Relaxed structures: Pna21 MgSiN2(010) on Cmc21 Zn2PN3(100)

1 cell of MgSiN2(010) on 1 of Zn2PN3(100), with [001] along [001]; the film is strained by +3.4% and −1.1% in the plane and −1.0% along its normal. The learned potential PET-MAD placed the film on the substrate, for up to three pairs of terminations. DFT then relaxed up to 6 Å on each side of the interface, with the rest of the substrate held and the rest of the film rigid, and the same atoms of each slab alone.

The interface (12 Mg, 48 N, 8 P, 12 Si and 16 Zn atoms), relaxed in r2SCAN+rVV10:
96
Lattice="4.9199 0 0 0 5.4378 0 0 0 50.4" pbc="T T F"
N 1.987 1.644 7.157
Zn 0.092 1.952 7.244
Zn 2.554 3.486 7.246
N 4.447 3.795 7.158
N 4.109 0.652 8.527
P 2.394 0.882 8.508
P 4.854 4.558 8.508
N 1.65 4.788 8.528
N 1.997 1.648 9.886
N 4.457 3.79 9.885
Zn 0.005 1.855 10.109
Zn 2.465 3.583 10.109
Zn 2.457 0.866 11.659
Zn 4.915 4.571 11.659
N 4.45 1.066 11.863
N 1.99 4.371 11.863
P 4.857 1.851 13.207
N 1.639 2.075 13.207
N 4.099 3.363 13.207
P 2.397 3.587 13.207
N 4.45 1.066 14.55
N 1.99 4.371 14.55
Zn 2.459 0.866 14.74
Zn 4.919 4.572 14.74
Zn 4.919 1.853 16.327
Zn 2.459 3.584 16.327
N 1.99 1.653 16.517
N 4.45 3.785 16.517
N 4.099 0.644 17.861
P 2.397 0.868 17.861
P 4.857 4.57 17.861
N 1.639 4.794 17.861
N 1.991 1.663 19.201
N 4.444 3.781 19.206
Zn 0.002 1.855 19.369
Zn 2.454 3.593 19.426
Zn 2.47 0.857 20.96
Zn 4.913 4.548 20.986
N 4.455 1.04 21.104
N 1.981 4.385 21.237
P 4.862 1.785 22.472
N 1.64 2.043 22.454
N 4.101 3.311 22.496
P 2.408 3.531 22.532
N 4.467 0.969 23.783
Zn 2.459 0.851 24.03
N 2.025 4.277 23.963
Zn 4.914 4.503 24.04
Mg 4.881 1.783 25.633
N 2.022 1.908 25.579
Si 2.47 3.528 25.591
N 4.187 3.776 25.726
N 1.73 4.349 26.915
Mg 2.418 0.808 27.193
Si 0.013 4.42 27.16
N 4.495 0.668 27.388
N 4.506 3.398 28.541
Si 0.016 1.682 28.759
Mg 2.385 3.549 28.752
N 1.737 1.598 28.959
N 4.198 1.039 30.183
Mg 4.851 4.517 30.329
Si 2.474 0.939 30.371
N 2.041 4.66 30.551
N 2.042 1.94 31.757
Si 2.474 3.654 31.946
Mg 4.856 1.798 31.974
N 4.199 3.755 32.132
N 1.738 4.304 33.369
Mg 2.397 0.823 33.526
Si 0.013 4.406 33.555
N 4.5 0.681 33.742
N 4.5 3.401 34.95
Si 0.013 1.688 35.136
Mg 2.397 3.543 35.165
N 1.739 1.586 35.32
N 4.2 1.036 36.559
Si 2.475 0.935 36.744
Mg 4.856 4.517 36.717
N 2.041 4.66 36.933
N 2.042 1.94 38.139
Si 2.474 3.654 38.328
Mg 4.856 1.798 38.355
N 4.197 3.752 38.516
N 1.74 4.293 39.754
Mg 2.386 0.815 39.859
Si 0.016 4.398 39.941
N 4.504 0.682 40.11
N 4.506 3.398 41.337
Si 4.91 1.69 41.517
Mg 2.408 3.501 41.588
N 1.719 1.6 41.686
Si 2.55 0.632 42.791
N 4.17 1.01 42.909
Mg 4.909 4.527 43.124
N 2.015 4.603 43.266

The strained slab of Pna21 MgSiN2(010) alone (12 Mg, 24 N and 12 Si atoms), relaxed in r2SCAN+rVV10:
48
Lattice="4.9199 0 0 0 5.4378 0 0 0 32" pbc="T T F"
N 2.014 1.887 7.076
Mg 4.906 1.807 7.21
N 4.174 3.731 7.43
Si 2.555 3.356 7.55
N 1.721 4.33 8.651
Mg 2.408 0.792 8.75
Si 4.911 4.416 8.821
N 4.501 0.687 9.002
N 4.503 3.409 10.231
Si 0.016 1.688 10.398
Mg 2.386 3.541 10.478
N 1.742 1.581 10.585
N 4.2 1.039 11.826
Si 2.474 0.94 12.012
Mg 4.856 4.525 11.992
N 2.042 4.663 12.207
N 2.043 1.943 13.413
Mg 4.857 1.801 13.63
Si 2.475 3.657 13.602
N 4.2 3.758 13.788
N 1.739 4.307 15.025
Mg 2.398 0.826 15.182
Si 0.014 4.409 15.211
N 4.501 0.684 15.398
N 4.501 3.404 16.606
Si 0.014 1.69 16.792
Mg 2.398 3.546 16.82
N 1.74 1.589 16.976
N 4.201 1.039 18.215
Si 2.476 0.938 18.4
Mg 4.857 4.52 18.372
N 2.042 4.663 18.589
N 2.043 1.943 19.795
Mg 4.857 1.801 20.011
Si 2.475 3.657 19.983
N 4.197 3.755 20.172
N 1.741 4.296 21.41
Mg 2.387 0.818 21.515
Si 0.017 4.401 21.597
N 4.505 0.685 21.765
N 4.507 3.401 22.993
Si 4.911 1.693 23.173
Mg 2.409 3.504 23.244
N 1.72 1.603 23.342
Si 2.551 0.635 24.447
N 4.171 1.013 24.565
Mg 4.91 4.53 24.78
N 2.016 4.606 24.922

The interface (12 Mg, 48 N, 8 P, 12 Si and 16 Zn atoms), relaxed in r2SCAN+rVV10:
96
Lattice="4.9199 0 0 0 5.4378 0 0 0 50.4" pbc="T T F"
N 1.987 1.644 7.138
N 4.447 3.795 7.139
Zn 0.092 1.952 7.225
Zn 2.554 3.486 7.227
N 4.109 0.652 8.507
P 2.394 0.882 8.489
P 4.854 4.558 8.489
N 1.65 4.788 8.509
N 1.997 1.648 9.867
N 4.457 3.79 9.866
Zn 0.005 1.855 10.09
Zn 2.465 3.583 10.089
Zn 2.457 0.866 11.639
Zn 4.915 4.571 11.639
N 4.45 1.066 11.844
N 1.99 4.371 11.844
P 4.857 1.851 13.187
N 1.639 2.075 13.187
N 4.099 3.363 13.187
P 2.397 3.587 13.187
N 4.45 1.066 14.531
N 1.99 4.371 14.531
Zn 2.459 0.866 14.721
Zn 4.919 4.572 14.721
Zn 4.919 1.853 16.308
Zn 2.459 3.584 16.308
N 1.99 1.653 16.498
N 4.45 3.785 16.498
N 4.099 0.644 17.842
P 2.397 0.868 17.842
P 4.857 4.57 17.842
N 1.639 4.794 17.842
N 1.982 1.659 19.183
N 4.452 3.777 19.185
Zn 2.461 3.583 19.349
Zn 4.914 1.845 19.407
Zn 0.01 4.581 20.947
Zn 2.452 0.889 20.959
N 2.001 4.401 21.084
N 4.433 1.055 21.219
N 1.634 2.128 22.43
P 4.875 1.903 22.512
N 4.103 3.401 22.473
P 2.392 3.645 22.45
N 1.994 4.458 23.764
N 4.483 1.165 23.946
Zn 2.47 0.92 23.986
Zn 4.919 4.56 24.048
N 1.783 1.758 25.543
Si 0.116 1.822 25.574
Mg 2.432 3.619 25.593
N 4.499 3.521 25.731
N 4.463 0.782 26.88
Si 0.013 4.529 27.126
Mg 2.415 0.926 27.207
N 1.724 4.435 27.348
N 4.19 3.869 28.544
Mg 4.856 1.908 28.702
Si 2.464 3.764 28.754
N 2.038 2.051 28.951
N 2.044 4.767 30.151
Si 2.474 1.045 30.337
Mg 4.854 4.624 30.355
N 4.2 1.147 30.517
N 1.739 1.696 31.754
Si 0.015 1.798 31.94
Mg 2.398 3.652 31.911
N 4.502 3.51 32.127
N 4.501 0.792 33.335
Mg 2.399 0.934 33.55
Si 0.015 4.517 33.522
N 1.74 4.415 33.705
N 4.201 3.865 34.944
Mg 4.858 1.909 35.102
Si 2.477 3.765 35.129
N 2.043 2.052 35.318
N 2.043 4.77 36.524
Si 2.476 1.046 36.713
Mg 4.857 4.627 36.741
N 4.2 1.147 36.899
N 1.739 1.696 38.136
Si 0.015 1.798 38.322
Mg 2.398 3.652 38.293
N 4.505 3.512 38.511
N 4.513 0.798 39.724
Mg 2.397 0.923 39.898
Si 0.018 4.515 39.907
N 1.746 4.398 40.075
N 4.208 3.871 41.342
Mg 4.89 1.931 41.537
Si 2.484 3.773 41.519
N 2.027 2.065 41.707
Si 2.679 0.912 42.804
N 1.998 4.798 42.841
Mg 4.912 4.726 43.12
N 4.216 1.15 43.288

The strained slab of Pna21 MgSiN2(010) alone (12 Mg, 24 N and 12 Si atoms), relaxed in r2SCAN+rVV10:
48
Lattice="4.9199 0 0 0 5.4378 0 0 0 32" pbc="T T F"
N 1.756 1.702 7.024
Mg 2.453 3.564 7.202
Si 0.22 1.935 7.517
N 4.456 3.486 7.484
N 4.486 0.779 8.617
Mg 2.43 0.917 8.773
Si 0.025 4.51 8.807
N 1.75 4.414 8.982
N 4.21 3.884 10.252
Mg 4.857 1.92 10.423
Si 2.481 3.766 10.415
N 2.051 2.044 10.596
N 2.04 4.766 11.812
Si 2.472 1.043 11.996
Mg 4.861 4.633 12.041
N 4.198 1.145 12.19
N 1.737 1.695 13.426
Si 0.012 1.796 13.612
Mg 2.396 3.651 13.584
N 4.499 3.509 13.8
N 4.499 0.791 15.007
Mg 2.397 0.933 15.222
Si 0.013 4.516 15.194
N 1.738 4.414 15.378
N 4.199 3.864 16.617
Mg 4.856 1.908 16.774
Si 2.474 3.764 16.802
N 2.041 2.051 16.99
N 2.041 4.769 18.197
Si 2.474 1.044 18.385
Mg 4.855 4.626 18.413
N 4.198 1.145 18.571
N 1.737 1.695 19.808
Si 0.012 1.796 19.994
Mg 2.396 3.651 19.965
N 4.503 3.511 20.184
N 4.511 0.796 21.396
Mg 2.395 0.922 21.571
Si 0.016 4.514 21.58
N 1.744 4.397 21.748
N 4.205 3.87 23.015
Mg 4.888 1.929 23.209
Si 2.482 3.771 23.191
N 2.025 2.064 23.379
Si 2.677 0.91 24.477
N 1.996 4.797 24.513
Mg 4.91 4.725 24.792
N 4.214 1.149 24.96
